Relaxed crystal structures

PbZrO3 (I4/m), relaxed in r2SCAN:
{"group": "I4/m", "cell": {"a": 13.198, "c": 3.978}, "sites": [["Pb", "8h", 0.1485, 0.1777, 0], ["Zr", "8h", 0.1465, 0.467, 0], ["O", "8h", 0.0237, 0.6023, 0], ["O", "8h", 0.2131, 0.3325, 0], ["O", "8h", 0.2617, 0.5567, 0]]}

ZrSnO3 (I4/m), relaxed in r2SCAN:
{"group": "I4/m", "cell": {"a": 13.09, "c": 3.925}, "sites": [["Sn", "8h", 0.1433, 0.183, 0], ["Zr", "8h", 0.1479, 0.4638, 0], ["O", "8h", 0.0206, 0.6028, 0], ["O", "8h", 0.2106, 0.3267, 0], ["O", "8h", 0.2589, 0.5627, 0]]}

PbSnO3 (I4/m), relaxed in r2SCAN:
{"group": "I4/m", "cell": {"a": 13.223, "c": 3.897}, "sites": [["Pb", "8h", 0.1416, 0.1815, 0], ["Sn", "8h", 0.1436, 0.4581, 0], ["O", "8h", 0.0094, 0.6022, 0], ["O", "8h", 0.2191, 0.331, 0], ["O", "8h", 0.2509, 0.5596, 0]]}

PbZrO3 (I4/m), relaxed in HSEsol:
{"group": "I4/m", "cell": {"a": 13.084, "c": 3.944}, "sites": [["Pb", "8h", 0.1481, 0.1787, 0], ["Zr", "8h", 0.146, 0.4668, 0], ["O", "8h", 0.0229, 0.6016, 0], ["O", "8h", 0.2133, 0.3327, 0], ["O", "8h", 0.2605, 0.5576, 0]]}
